Relaxed structures from a DFT study of these cases:
- (cyclopentadienyl)tris(dimethylamido)hafnium adsorbed on a full inhibitor layer of butylamine (bound by BuNH2 → C4H11N*; 1.7 per nm²) on amorphous Si3N4 with 4.3 NH2 and 4.3 NH per nm²
- the reaction [C4H10N]H* + HfCp(NMe2)3 → [C4H10N]Hf(C5H5)(NMe2)2* + HNMe2 (HfCp(NMe2)3 = (cyclopentadienyl)tris(dimethylamido)hafnium) at a full inhibitor layer of butylamine (bound by BuNH2 → C4H11N*; 1.7 per nm²) on amorphous Si3N4 with 4.3 NH2 and 4.3 NH per nm²
- the reaction N-H* + HfCp(NMe2)3 → N-Hf(C5H5)(NMe2)2* + HNMe2 (HfCp(NMe2)3 = (cyclopentadienyl)tris(dimethylamido)hafnium) at a full inhibitor layer of butylamine (bound by BuNH2 → C4H11N*; 1.7 per nm²) on amorphous Si3N4 with 4.3 NH2 and 4.3 NH per nm²
- (cyclopentadienyl)tris(dimethylamido)hafnium adsorbed on a full inhibitor layer of butylamine (bound by BuNH2 → C4H11N*; 1.7 per nm²), less one molecule per cell, on amorphous Si3N4 with 4.3 NH2 and 4.3 NH per nm²
- the reaction [C4H10N]H* + HfCp(NMe2)3 → [C4H10N]Hf(C5H5)(NMe2)2* + HNMe2 (HfCp(NMe2)3 = (cyclopentadienyl)tris(dimethylamido)hafnium) at a full inhibitor layer of butylamine (bound by BuNH2 → C4H11N*; 1.7 per nm²), less one molecule per cell, on amorphous Si3N4 with 4.3 NH2 and 4.3 NH per nm²
- the reaction N-H* + HfCp(NMe2)3 → N-Hf(C5H5)(NMe2)2* + HNMe2 (HfCp(NMe2)3 = (cyclopentadienyl)tris(dimethylamido)hafnium) at a full inhibitor layer of butylamine (bound by BuNH2 → C4H11N*; 1.7 per nm²), less one molecule per cell, on amorphous Si3N4 with 4.3 NH2 and 4.3 NH per nm²

They can include metastable forms and reference structures, such as a clean host or a free molecule. Learned potentials proposed many of the starting structures, and made any amorphous part.

A slab (C19H73HfN51Si31), relaxed in r2SCAN+rVV10 with the first 39 atoms held:
175
Lattice="10.7284 0 0 0.5929 10.8538 0 0 0 30" pbc="T T F"
H 2.188 4.547 6
H 5.754 2.33 6.18
H 10.494 4.261 6.169
H 3.997 7.335 6.398
H 6.981 8.052 6.418
H 3.483 2.948 6.589
H 6.258 10.457 6.727
H 5.228 4.859 6.786
Si 1.007 4.577 6.898
H 1.956 8.568 7.009
H 10.335 1.802 7.178
N 3.734 6.919 7.282
Si 5.192 1.868 7.478
N 3.711 2.662 7.536
N 8.811 6.255 7.483
H 2.967 10.382 7.474
N 5.474 0.144 7.553
H 8.732 0.884 7.606
H 11.187 8.916 7.608
N 0.959 6.191 7.706
Si 7.428 7.49 7.714
N 8.138 0.096 7.828
Si 4.791 5.75 7.882
Si 2.231 7.385 7.867
N 10.335 8.554 8.019
N 1.193 3.546 8.275
Si 10.277 6.88 8.401
N 3.258 10.443 8.433
Si 10.619 2.415 8.501
N 6.178 6.616 8.522
Si 6.697 0.455 8.707
N 6.376 2.136 8.839
Si 2.889 3.427 8.774
Si 9.291 9.658 8.783
Si 8.696 4.95 8.914
N 7.897 8.588 8.904
N 9.094 3.269 8.985
N 3.942 4.813 9.137
N 2.371 7.853 9.543
Si 2.18 0.781 9.601
N 0.47 1.081 9.586
Si 3.486 9.251 9.627
Si 7.554 2.984 9.771
N 9.804 5.96 9.779
N 7.278 4.701 9.932
N 3.041 2.232 10.005
N 5.017 8.688 10.036
Si 6.71 8.97 10.101
Si 6.464 6.22 10.222
N 7.045 10.663 10.291
N 9.623 10.392 10.425
Si 3.924 5.07 10.845
N 3.235 10.519 10.812
Si 10.567 0.055 11.019
Si 1.923 7.075 11.138
N 8.096 2.126 11.188
N 5.043 6.255 11.217
N 7.053 7.638 11.166
Si 7.759 0.381 11.266
N 2.304 5.321 11.297
Si 10.006 5.687 11.438
Si 3.59 2.398 11.65
Si 4.726 7.907 11.617
H 5.549 3.661 11.69
N 4.545 3.768 11.744
N 10.54 4.041 11.723
N 11.074 6.968 11.846
N 0.91 9.523 11.911
Si 9.542 2.655 12.148
N 3.055 7.931 12.164
N 4.51 1.126 12.347
N 10.539 1.248 12.31
Si 4.123 10.587 12.257
Si 1.421 4.217 12.36
N 8.62 5.828 12.413
N 2.178 2.665 12.613
Si 7.876 7.35 12.683
Si 10.529 8.43 12.702
N 5.157 9.25 12.675
H 6.139 9.504 12.657
N 7.246 0.235 12.928
H 8.37 5.046 13.002
N 8.919 8.58 13.049
Si 2.147 9.112 13.204
Si 1.27 1.337 13.313
H 8.154 10.145 13.289
Si 5.878 1.142 13.377
N 2.852 10.732 13.43
N 8.971 3.082 13.753
H 5.421 3.372 13.8
H 6.041 6.356 13.778
N 6.126 2.68 14.022
H 7.067 3.079 13.973
N 1.288 4.848 13.987
H 1.186 5.858 14.007
N 6.693 7.115 13.955
N 0.818 8.554 14.124
H 9.629 3.709 14.206
H 8.877 2.256 14.336
H 4.354 8.673 14.354
H 2.078 4.592 14.567
H 4.182 0.099 14.722
H 3.528 6.504 14.746
H 7.148 6.933 14.843
N 3.435 8.569 14.808
H 6.126 10.038 14.835
N 5.201 0.152 14.879
H 0.843 7.93 14.913
N 0.978 1.739 14.965
H 0.636 2.668 15.163
H 10.047 5.91 15.249
H 0.476 1.052 15.513
C 3.377 7.279 15.502
H 3.319 9.327 15.475
H 7.513 1.029 15.732
H 9.362 8.434 15.734
H 4.02 4.473 15.843
H 2.374 7.142 15.923
C 9.379 6.241 16.033
C 5.449 0.739 16.226
H 5.093 1.767 16.18
H 5.408 7.236 16.2
C 9.024 7.583 16.308
H 5.684 4.716 16.366
H 0.51 4.344 16.548
C 6.919 0.714 16.596
C 4.402 7.181 16.625
C 4.651 4.653 16.718
H 10.685 9.718 16.833
H 7.828 10.545 16.832
C 8.671 5.405 16.931
H 1.715 9.627 16.898
H 4.849 0.189 16.958
H 8.735 4.328 16.981
H 2.017 3.912 17.35
H 4.284 8.064 17.267
H 9.327 1.773 17.377
H 4.566 3.774 17.361
C 8.096 7.577 17.377
H 6.941 2.668 17.454
C 0.936 4.044 17.506
C 4.248 5.919 17.466
C 0.799 9.599 17.512
C 7.2 1.65 17.765
H 0.539 3.052 17.772
H 3.209 5.843 17.808
C 7.876 6.23 17.762
H 7.645 8.442 17.843
C 8.65 1.594 18.218
H 0.843 10.477 18.174
N 0.705 8.376 18.271
H 4.861 6.014 18.368
Hf 10.227 6.725 18.403
N 0.658 5.024 18.537
H 8.895 0.612 18.629
H 6.538 1.406 18.604
H 7.231 5.896 18.562
H 2.786 8.326 18.701
H 8.866 2.344 18.982
C 1.813 8.297 19.212
H 2.4 4.572 19.661
C 1.305 4.62 19.772
H 1.78 7.372 19.796
H 1.789 9.136 19.924
H 0.973 3.616 20.082
H 9.068 4.896 20.404
N 9.665 6.911 20.356
H 1.075 5.312 20.583
H 10.074 8.945 20.632
C 8.996 5.805 21.009
C 9.577 8.12 21.144
H 7.927 6.01 21.186
H 8.531 8.415 21.327
H 9.45 5.583 21.987
H 10.049 7.993 22.13

A slab (C19H73HfN51Si31), relaxed in r2SCAN+rVV10 with the first 39 atoms held:
175
Lattice="10.7284 0 0 0.5929 10.8538 0 0 0 30" pbc="T T F"
H 2.188 4.547 6
H 5.754 2.33 6.18
H 10.494 4.261 6.169
H 3.997 7.335 6.398
H 6.981 8.052 6.418
H 3.483 2.948 6.589
H 6.258 10.457 6.727
H 5.228 4.859 6.786
Si 1.007 4.577 6.898
H 1.956 8.568 7.009
H 10.335 1.802 7.178
N 3.734 6.919 7.282
Si 5.192 1.868 7.478
N 3.711 2.662 7.536
N 8.811 6.255 7.483
H 2.967 10.382 7.474
N 5.474 0.144 7.553
H 8.732 0.884 7.606
H 11.187 8.916 7.608
N 0.959 6.191 7.706
Si 7.428 7.49 7.714
N 8.138 0.096 7.828
Si 4.791 5.75 7.882
Si 2.231 7.385 7.867
N 10.335 8.554 8.019
N 1.193 3.546 8.275
Si 10.277 6.88 8.401
N 3.258 10.443 8.433
Si 10.619 2.415 8.501
N 6.178 6.616 8.522
Si 6.697 0.455 8.707
N 6.376 2.136 8.839
Si 2.889 3.427 8.774
Si 9.291 9.658 8.783
Si 8.696 4.95 8.914
N 7.897 8.588 8.904
N 9.094 3.269 8.985
N 3.942 4.813 9.137
N 2.371 7.853 9.543
Si 2.18 0.781 9.601
N 0.47 1.082 9.586
Si 3.485 9.251 9.627
Si 7.555 2.984 9.771
N 9.803 5.96 9.779
N 7.279 4.701 9.933
N 3.042 2.232 10.005
N 5.017 8.688 10.034
Si 6.71 8.97 10.101
Si 6.465 6.219 10.222
N 7.045 10.663 10.291
N 9.624 10.391 10.426
Si 3.925 5.069 10.845
N 3.234 10.519 10.812
Si 10.568 0.054 11.019
Si 1.924 7.074 11.137
N 8.097 2.125 11.187
N 5.043 6.254 11.216
N 7.052 7.639 11.168
Si 7.76 0.38 11.266
N 2.305 5.32 11.298
Si 10.005 5.686 11.438
Si 3.591 2.398 11.649
Si 4.728 7.907 11.615
H 5.55 3.662 11.694
N 4.546 3.768 11.746
N 10.539 4.039 11.719
N 11.074 6.967 11.846
N 0.911 9.523 11.912
Si 9.543 2.654 12.147
N 3.056 7.93 12.161
N 4.51 1.124 12.345
N 10.542 1.247 12.31
Si 4.123 10.585 12.257
Si 1.42 4.215 12.359
N 8.619 5.828 12.413
N 2.181 2.666 12.614
Si 7.877 7.352 12.685
Si 10.531 8.429 12.703
N 5.158 9.249 12.673
H 6.14 9.504 12.653
N 7.245 0.233 12.927
H 8.371 5.048 13.005
N 8.922 8.581 13.05
Si 2.149 9.11 13.202
Si 1.274 1.335 13.312
H 8.155 10.144 13.29
Si 5.877 1.138 13.377
N 2.854 10.728 13.433
N 8.974 3.081 13.752
H 5.425 3.368 13.807
H 6.051 6.36 13.8
N 6.13 2.674 14.023
H 7.072 3.071 13.971
N 1.272 4.844 13.985
H 1.16 5.853 14
N 6.699 7.125 13.964
N 0.82 8.554 14.125
H 9.631 3.713 14.201
H 8.885 2.256 14.338
H 4.359 8.657 14.357
H 2.062 4.601 14.571
H 4.17 0.106 14.715
H 3.544 6.484 14.689
N 3.439 8.545 14.805
H 6.105 10.029 14.816
N 5.191 0.146 14.87
H 7.16 6.957 14.852
H 0.85 7.917 14.905
N 0.989 1.743 14.963
H 0.635 2.669 15.153
H 10.056 5.867 15.274
H 0.5 1.055 15.521
C 3.371 7.237 15.463
H 3.32 9.287 15.489
H 7.512 1.029 15.738
H 3.95 4.386 15.777
H 9.426 8.4 15.802
H 2.359 7.083 15.853
C 9.386 6.199 16.056
C 5.451 0.716 16.223
H 5.112 1.75 16.189
H 5.383 7.176 16.219
H 5.618 4.638 16.288
C 9.063 7.544 16.353
C 6.92 0.658 16.582
H 0.443 4.246 16.557
C 4.588 4.57 16.647
C 4.363 7.109 16.611
H 7.823 10.472 16.743
C 8.647 5.365 16.929
H 10.869 9.575 16.87
H 4.844 0.168 16.95
H 8.682 4.285 16.958
H 1.89 9.447 17.067
H 4.512 3.686 17.285
H 1.962 3.805 17.33
H 4.224 7.972 17.275
H 9.339 1.647 17.426
C 4.187 5.825 17.414
C 8.124 7.541 17.413
C 0.883 3.927 17.502
H 6.968 2.549 17.577
C 0.929 9.442 17.61
H 0.496 2.926 17.749
H 3.143 5.751 17.743
C 7.215 1.507 17.812
C 7.864 6.194 17.768
H 7.691 8.409 17.892
C 8.666 1.398 18.251
H 4.788 5.893 18.326
H 0.944 10.323 18.27
Hf 10.222 6.61 18.446
N 0.756 8.224 18.364
H 8.904 0.381 18.57
H 6.552 1.215 18.634
N 0.608 4.88 18.557
H 7.203 5.861 18.556
H 2.816 8.084 18.876
H 8.894 2.074 19.078
C 1.823 8.102 19.348
H 2.352 4.417 19.673
C 1.256 4.444 19.781
H 1.725 7.186 19.937
H 0.938 3.425 20.054
H 1.81 8.946 20.055
H 8.998 4.748 20.389
N 9.635 6.753 20.395
H 1.011 5.104 20.614
H 10.093 8.768 20.732
C 8.931 5.647 21.01
H 7.863 5.87 21.169
C 9.572 7.94 21.216
H 8.533 8.256 21.402
H 9.358 5.396 21.993
H 10.035 7.772 22.201

A slab (C19H73HfN51Si31), relaxed in r2SCAN+rVV10 with the first 39 atoms held:
175
Lattice="10.7284 0 0 0.5929 10.8538 0 0 0 30" pbc="T T F"
H 2.188 4.547 6
H 5.754 2.33 6.18
H 10.494 4.261 6.169
H 3.997 7.335 6.398
H 6.981 8.052 6.418
H 3.483 2.948 6.589
H 6.258 10.457 6.727
H 5.228 4.859 6.786
Si 1.007 4.577 6.898
H 1.956 8.568 7.009
H 10.335 1.802 7.178
N 3.734 6.919 7.282
Si 5.192 1.868 7.478
N 3.711 2.662 7.536
N 8.811 6.255 7.483
H 2.967 10.382 7.474
N 5.474 0.144 7.553
H 8.732 0.884 7.606
H 11.187 8.916 7.608
N 0.959 6.191 7.706
Si 7.428 7.49 7.714
N 8.138 0.096 7.828
Si 4.791 5.75 7.882
Si 2.231 7.385 7.867
N 10.335 8.554 8.019
N 1.193 3.546 8.275
Si 10.277 6.88 8.401
N 3.258 10.443 8.433
Si 10.619 2.415 8.501
N 6.178 6.616 8.522
Si 6.697 0.455 8.707
N 6.376 2.136 8.839
Si 2.889 3.427 8.774
Si 9.291 9.658 8.783
Si 8.696 4.95 8.914
N 7.897 8.588 8.904
N 9.094 3.269 8.985
N 3.942 4.813 9.137
N 2.371 7.853 9.543
Si 2.182 0.781 9.602
N 0.471 1.081 9.586
Si 3.486 9.252 9.628
Si 7.553 2.985 9.771
N 9.803 5.961 9.779
N 7.279 4.702 9.932
N 3.043 2.232 10.004
N 5.017 8.688 10.037
Si 6.71 8.969 10.101
Si 6.464 6.22 10.223
N 7.043 10.662 10.29
N 9.622 10.394 10.423
Si 3.925 5.069 10.845
N 3.24 10.52 10.812
Si 10.565 0.056 11.015
Si 1.925 7.073 11.137
N 8.093 2.127 11.188
N 5.043 6.254 11.218
N 7.049 7.639 11.17
Si 7.758 0.382 11.264
N 2.304 5.319 11.295
Si 10.005 5.687 11.439
Si 3.591 2.397 11.649
Si 4.729 7.906 11.617
H 5.549 3.668 11.718
N 4.544 3.768 11.746
N 10.538 4.041 11.723
N 11.075 6.967 11.846
N 0.909 9.524 11.907
Si 9.539 2.655 12.148
N 3.056 7.931 12.163
N 4.511 1.127 12.349
N 10.535 1.247 12.308
Si 4.124 10.588 12.262
Si 1.421 4.213 12.356
N 8.617 5.829 12.412
N 2.175 2.66 12.607
H 6.142 9.51 12.635
Si 7.877 7.353 12.687
Si 10.529 8.43 12.699
N 5.161 9.25 12.677
N 7.244 0.237 12.923
H 8.381 5.054 13.015
N 8.921 8.584 13.046
Si 2.146 9.113 13.196
Si 1.267 1.333 13.307
H 8.151 10.149 13.288
Si 5.882 1.148 13.378
N 2.847 10.73 13.427
N 8.971 3.085 13.751
H 6.062 6.357 13.818
H 5.419 3.367 13.858
N 6.137 2.677 14.04
H 7.072 3.085 13.979
N 1.292 4.843 13.985
H 1.202 5.854 13.999
N 6.707 7.126 13.973
N 0.819 8.555 14.122
H 9.631 3.71 14.204
H 8.862 2.265 14.339
H 4.351 8.665 14.37
H 2.081 4.583 14.565
H 3.555 6.495 14.717
H 5.904 10.028 14.683
H 4.178 0.332 14.848
N 3.431 8.555 14.815
N 5.196 0.176 14.871
H 7.173 6.967 14.86
H 0.862 7.897 14.882
N 0.981 1.735 14.96
H 0.632 2.663 15.155
H 10.151 5.838 15.277
H 0.481 1.048 15.51
C 3.368 7.252 15.483
H 3.305 9.305 15.489
H 7.795 0.499 15.569
H 4.021 4.439 15.75
H 9.521 8.369 15.825
H 2.353 7.092 15.865
C 9.463 6.167 16.045
H 7.782 9.801 16.093
C 5.747 0.508 16.216
C 7.175 0.015 16.332
H 5.675 1.589 16.326
H 5.677 4.717 16.284
H 5.37 7.239 16.263
C 9.139 7.508 16.354
H 0.474 4.162 16.598
C 4.646 4.609 16.631
C 4.348 7.137 16.643
H 11.093 9.429 16.793
H 8.724 4.246 16.901
C 8.701 5.325 16.889
H 5.115 0.026 16.969
H 8.939 2.003 17.166
H 4.589 3.702 17.238
H 4.176 7.986 17.317
H 2.061 9.405 17.282
H 1.972 3.708 17.404
C 4.202 5.834 17.423
C 8.175 7.495 17.392
C 0.89 3.842 17.553
C 7.769 0.273 17.714
H 3.159 5.723 17.743
C 7.902 6.145 17.722
C 1.025 9.357 17.656
H 7.339 2.412 17.787
H 0.485 2.845 17.795
C 8.183 1.728 17.908
H 7.742 8.358 17.877
H 9.234 10.483 17.853
H 4.795 5.902 18.341
H 0.887 10.255 18.282
N 0.802 8.146 18.407
H 7.222 5.803 18.488
Hf 10.244 6.547 18.456
H 7.642 10.834 18.488
N 0.603 4.803 18.598
H 8.614 1.9 18.896
H 2.823 7.996 19.047
C 1.805 8.032 19.457
H 2.332 4.349 19.743
C 1.234 4.378 19.834
H 0.911 3.362 20.113
H 1.659 7.128 20.055
H 1.757 8.888 20.149
H 8.96 4.714 20.405
N 9.599 6.717 20.386
H 0.977 5.045 20.658
H 10.039 8.742 20.686
C 8.87 5.627 21
H 7.797 5.855 21.111
C 9.495 7.928 21.168
H 8.447 8.247 21.292
H 9.257 5.404 22.006
H 9.908 7.79 22.179

A slab (C8H50N48Si31), relaxed in r2SCAN+rVV10 with the first 39 atoms held:
137
Lattice="10.7284 0 0 0.5929 10.8538 0 0 0 27.5" pbc="T T F"
H 2.188 4.547 6
H 5.754 2.33 6.18
H 10.494 4.261 6.169
H 3.997 7.335 6.398
H 6.981 8.052 6.417
H 3.483 2.948 6.589
H 6.258 10.457 6.727
H 5.228 4.859 6.786
Si 1.007 4.577 6.898
H 1.956 8.568 7.009
H 10.335 1.802 7.178
N 3.734 6.919 7.282
Si 5.192 1.868 7.478
N 3.711 2.662 7.536
N 8.811 6.255 7.483
H 2.967 10.382 7.474
N 5.474 0.144 7.553
H 8.732 0.884 7.605
H 11.187 8.916 7.608
N 0.959 6.191 7.706
Si 7.428 7.49 7.714
N 8.138 0.096 7.828
Si 4.791 5.75 7.882
Si 2.231 7.385 7.867
N 10.335 8.554 8.019
N 1.193 3.546 8.275
Si 10.277 6.88 8.401
N 3.258 10.443 8.433
Si 10.619 2.415 8.501
N 6.178 6.616 8.522
Si 6.697 0.455 8.707
N 6.376 2.136 8.839
Si 2.889 3.427 8.774
Si 9.291 9.658 8.783
Si 8.696 4.95 8.914
N 7.897 8.588 8.904
N 9.094 3.269 8.985
N 3.942 4.813 9.137
N 2.371 7.853 9.543
Si 2.186 0.783 9.603
N 0.475 1.083 9.586
Si 3.485 9.253 9.628
Si 7.553 2.986 9.77
N 9.803 5.96 9.778
N 7.278 4.702 9.932
N 3.049 2.232 10.007
N 5.017 8.686 10.038
Si 6.71 8.969 10.1
Si 6.464 6.22 10.222
N 7.043 10.662 10.288
N 9.624 10.395 10.419
Si 3.926 5.065 10.848
N 3.243 10.521 10.814
Si 10.567 0.059 11.014
Si 1.922 7.071 11.14
N 8.094 2.128 11.185
N 5.043 6.253 11.22
N 7.054 7.637 11.167
Si 7.761 0.384 11.256
N 2.307 5.318 11.308
Si 10.005 5.686 11.437
Si 4.717 7.905 11.614
Si 3.601 2.393 11.655
H 5.56 3.668 11.716
N 4.554 3.765 11.748
N 10.539 4.04 11.716
N 11.07 6.969 11.844
N 0.907 9.524 11.899
Si 9.54 2.656 12.146
N 3.05 7.933 12.164
N 10.539 1.249 12.308
Si 4.12 10.586 12.271
N 4.516 1.119 12.365
Si 1.417 4.209 12.364
N 8.618 5.827 12.413
N 2.185 2.662 12.609
H 6.138 9.507 12.603
Si 7.88 7.351 12.681
Si 10.526 8.434 12.697
N 5.16 9.242 12.678
N 7.26 0.225 12.909
H 8.375 5.042 13
N 8.917 8.583 13.048
Si 2.135 9.118 13.193
Si 1.27 1.34 13.313
H 8.174 10.128 13.259
Si 5.898 1.121 13.383
N 2.841 10.729 13.43
N 8.968 3.091 13.746
H 6.069 6.368 13.846
H 5.42 3.325 13.877
H 7.071 3.059 14
N 1.237 4.803 13.998
H 0.967 5.78 14.043
N 6.723 7.133 13.988
N 6.14 2.641 14.069
N 0.808 8.569 14.119
H 9.64 3.704 14.201
H 8.859 2.268 14.329
H 4.334 8.697 14.39
H 2.064 4.669 14.566
H 3.643 6.509 14.634
H 5.898 9.958 14.565
N 3.415 8.549 14.82
N 5.27 0.089 14.856
H 4.267 0.301 14.933
H 7.212 6.961 14.86
H 0.821 7.921 14.888
N 0.975 1.766 14.956
H 0.685 2.72 15.125
C 3.38 7.215 15.425
H 0.414 1.117 15.491
H 4.136 4.451 15.516
H 3.256 9.271 15.518
H 7.968 0.584 15.569
H 8.11 9.753 15.566
H 2.354 6.986 15.728
H 5.774 4.778 16.075
C 7.991 10.689 16.128
C 5.939 0.244 16.18
H 5.327 7.301 16.316
C 4.751 4.586 16.409
H 5.834 1.289 16.471
C 4.3 7.085 16.632
H 10.371 9.561 16.789
H 4.754 3.631 16.937
H 5.988 10.475 16.898
H 9.981 0.413 17.179
C 4.236 5.712 17.296
H 4.023 7.855 17.362
C 10.085 10.343 17.497
C 8.573 10.526 17.527
H 3.203 5.504 17.597
H 8.1 9.664 18.011
H 7.726 0.546 18.139
H 4.822 5.741 18.22
H 10.476 10.086 18.483

A slab (C8H50N48Si31), relaxed in r2SCAN+rVV10 with the first 39 atoms held:
137
Lattice="10.7284 0 0 0.5929 10.8538 0 0 0 27.5" pbc="T T F"
H 2.188 4.547 6
H 5.754 2.33 6.18
H 10.494 4.261 6.169
H 3.997 7.335 6.398
H 6.981 8.052 6.417
H 3.483 2.948 6.589
H 6.258 10.457 6.727
H 5.228 4.859 6.786
Si 1.007 4.577 6.898
H 1.956 8.568 7.009
H 10.335 1.802 7.178
N 3.734 6.919 7.282
Si 5.192 1.868 7.478
N 3.711 2.662 7.536
N 8.811 6.255 7.483
H 2.967 10.382 7.474
N 5.474 0.144 7.553
H 8.732 0.884 7.605
H 11.187 8.916 7.608
N 0.959 6.191 7.706
Si 7.428 7.49 7.714
N 8.138 0.096 7.828
Si 4.791 5.75 7.882
Si 2.231 7.385 7.867
N 10.335 8.554 8.019
N 1.193 3.546 8.275
Si 10.277 6.88 8.401
N 3.258 10.443 8.433
Si 10.619 2.415 8.501
N 6.178 6.616 8.522
Si 6.697 0.455 8.707
N 6.376 2.136 8.839
Si 2.889 3.427 8.774
Si 9.291 9.658 8.783
Si 8.696 4.95 8.914
N 7.897 8.588 8.904
N 9.094 3.269 8.985
N 3.942 4.813 9.137
N 2.371 7.853 9.543
Si 2.185 0.782 9.604
N 0.474 1.083 9.585
Si 3.485 9.253 9.631
Si 7.554 2.985 9.769
N 9.805 5.959 9.777
N 7.277 4.702 9.931
N 3.049 2.232 10.005
N 5.017 8.688 10.041
Si 6.71 8.969 10.099
Si 6.462 6.219 10.221
N 7.042 10.662 10.289
N 9.623 10.397 10.419
Si 3.924 5.065 10.848
N 3.247 10.524 10.816
Si 10.566 0.059 11.013
Si 1.923 7.073 11.14
N 8.092 2.129 11.185
N 5.041 6.253 11.219
N 7.05 7.635 11.165
Si 7.76 0.385 11.257
N 2.308 5.318 11.315
Si 10.01 5.683 11.434
Si 4.722 7.906 11.616
Si 3.598 2.392 11.653
H 5.558 3.656 11.677
N 4.555 3.763 11.745
N 10.539 4.036 11.714
N 11.073 6.968 11.843
N 0.908 9.521 11.892
Si 9.539 2.654 12.148
N 3.052 7.937 12.16
N 10.537 1.246 12.31
Si 4.121 10.586 12.276
N 4.516 1.121 12.367
Si 1.415 4.204 12.366
N 8.624 5.824 12.408
N 2.185 2.658 12.61
H 6.142 9.507 12.616
Si 7.884 7.346 12.673
Si 10.524 8.435 12.692
N 5.163 9.242 12.687
N 7.256 0.234 12.913
H 8.375 5.038 12.991
N 8.915 8.583 13.036
Si 2.135 9.119 13.193
Si 1.268 1.336 13.316
H 8.158 10.135 13.261
Si 5.897 1.139 13.385
N 2.84 10.726 13.433
N 8.962 3.089 13.744
H 5.413 3.348 13.814
H 6.073 6.343 13.803
H 7.058 3.085 13.995
N 1.229 4.785 14.003
N 6.724 7.105 13.973
N 6.125 2.67 14.061
H 0.947 5.759 14.056
N 0.804 8.576 14.114
H 9.64 3.689 14.206
H 8.835 2.265 14.324
H 3.561 6.49 14.395
H 4.332 8.68 14.404
H 2.061 4.657 14.566
H 5.8 10.012 14.567
H 7.211 6.899 14.838
N 3.409 8.499 14.813
N 5.27 0.138 14.873
H 0.805 7.953 14.903
H 4.297 0.434 15.007
N 0.972 1.767 14.958
H 0.697 2.728 15.122
C 3.37 7.109 15.277
H 8.029 0.02 15.385
H 0.403 1.132 15.502
H 2.356 6.875 15.611
H 3.242 9.154 15.571
H 7.8 9.358 15.609
H 4.709 4.775 15.699
H 5.346 7.16 16.095
C 7.948 10.344 16.066
C 6.026 0.216 16.16
H 6.154 1.275 16.391
C 4.361 6.78 16.383
C 4.445 5.28 16.636
H 10.613 9.891 16.641
H 3.455 4.9 16.919
H 9.737 8.405 16.939
H 5.995 10.616 16.936
H 4.076 7.299 17.308
C 9.917 9.409 17.331
H 6.463 5.249 17.421
C 8.612 10.187 17.428
C 5.463 4.913 17.706
H 8.204 0.321 17.865
H 5.508 3.834 17.861
H 7.925 9.673 18.111
H 10.397 9.317 18.307
H 5.216 5.379 18.663

A slab (C8H50N48Si31), relaxed in r2SCAN+rVV10 with the first 39 atoms held:
137
Lattice="10.7284 0 0 0.5929 10.8538 0 0 0 27.5" pbc="T T F"
H 2.188 4.547 6
H 5.754 2.33 6.18
H 10.494 4.261 6.169
H 3.997 7.335 6.398
H 6.981 8.052 6.417
H 3.483 2.948 6.589
H 6.258 10.457 6.727
H 5.228 4.859 6.786
Si 1.007 4.577 6.898
H 1.956 8.568 7.009
H 10.335 1.802 7.178
N 3.734 6.919 7.282
Si 5.192 1.868 7.478
N 3.711 2.662 7.536
N 8.811 6.255 7.483
H 2.967 10.382 7.474
N 5.474 0.144 7.553
H 8.732 0.884 7.605
H 11.187 8.916 7.608
N 0.959 6.191 7.706
Si 7.428 7.49 7.714
N 8.138 0.096 7.828
Si 4.791 5.75 7.882
Si 2.231 7.385 7.867
N 10.335 8.554 8.019
N 1.193 3.546 8.275
Si 10.277 6.88 8.401
N 3.258 10.443 8.433
Si 10.619 2.415 8.501
N 6.178 6.616 8.522
Si 6.697 0.455 8.707
N 6.376 2.136 8.839
Si 2.889 3.427 8.774
Si 9.291 9.658 8.783
Si 8.696 4.95 8.914
N 7.897 8.588 8.904
N 9.094 3.269 8.985
N 3.942 4.813 9.137
N 2.371 7.853 9.543
Si 2.189 0.779 9.608
N 0.475 1.082 9.583
Si 3.492 9.252 9.632
Si 7.552 2.988 9.769
N 9.811 5.952 9.773
N 7.274 4.702 9.925
N 3.047 2.231 10.007
N 5.02 8.685 10.056
Si 6.713 8.966 10.106
Si 6.46 6.22 10.219
N 7.038 10.663 10.292
N 9.612 10.408 10.413
Si 3.931 5.066 10.848
N 3.254 10.52 10.82
Si 10.554 0.075 10.997
Si 1.928 7.065 11.138
N 8.092 2.135 11.189
N 5.042 6.258 11.224
N 7.07 7.625 11.155
Si 7.754 0.393 11.257
N 2.313 5.316 11.306
Si 10.02 5.672 11.428
Si 4.717 7.908 11.642
Si 3.6 2.39 11.654
H 5.562 3.661 11.705
N 4.557 3.76 11.739
N 10.555 4.032 11.724
N 11.075 6.962 11.838
N 0.877 9.52 11.858
Si 9.544 2.655 12.152
N 3.044 7.944 12.169
N 10.539 1.246 12.306
Si 4.132 10.579 12.288
N 4.515 1.121 12.376
Si 1.43 4.209 12.373
N 8.627 5.798 12.39
N 2.191 2.657 12.615
H 6.144 9.496 12.644
Si 7.877 7.311 12.665
Si 10.514 8.418 12.688
N 5.163 9.238 12.712
N 7.266 0.246 12.92
H 8.407 5.025 13.002
N 8.907 8.548 13.055
Si 2.094 9.152 13.108
Si 1.27 1.336 13.315
H 8.156 10.152 13.273
Si 5.899 1.15 13.383
N 2.829 10.714 13.422
H 6.105 6.197 13.715
N 8.974 3.086 13.751
H 5.411 3.364 13.835
N 6.685 7.006 13.92
N 6.134 2.687 14.044
H 7.064 3.106 13.981
N 1.277 4.815 14.004
H 1.007 5.793 14.045
N 0.828 8.577 14.089
H 9.651 3.684 14.216
H 8.845 2.261 14.328
H 2.126 4.693 14.545
H 5.623 10.099 14.596
H 4.358 8.072 14.713
H 7.129 6.845 14.817
H 0.895 7.92 14.846
N 5.333 0.182 14.904
N 0.981 1.763 14.956
H 7.695 9.147 15.017
H 0.727 2.725 15.138
N 3.497 8.474 15.08
H 4.497 0.661 15.241
H 3.689 9.425 15.372
H 0.419 1.128 15.506
H 7.167 0.794 15.741
H 2.551 6.762 15.782
H 9.457 7.592 15.793
C 6.385 0.071 15.979
C 7.537 9.518 16.035
H 5.508 6.776 16.155
C 2.924 7.712 16.186
H 9.603 10.035 16.196
H 2.053 8.269 16.543
H 6.804 8.852 16.509
H 4.491 5.471 16.726
C 9.372 7.991 16.808
C 8.877 9.43 16.752
H 5.94 0.374 16.929
C 4.953 6.42 17.026
H 10.352 7.919 17.285
C 3.855 7.421 17.36
H 8.682 7.357 17.372
H 4.305 8.363 17.701
H 8.806 9.851 17.763
H 6.692 5.467 17.921
C 5.91 6.182 18.185
H 3.259 7.041 18.199
H 6.396 7.113 18.486
H 5.381 5.792 19.059
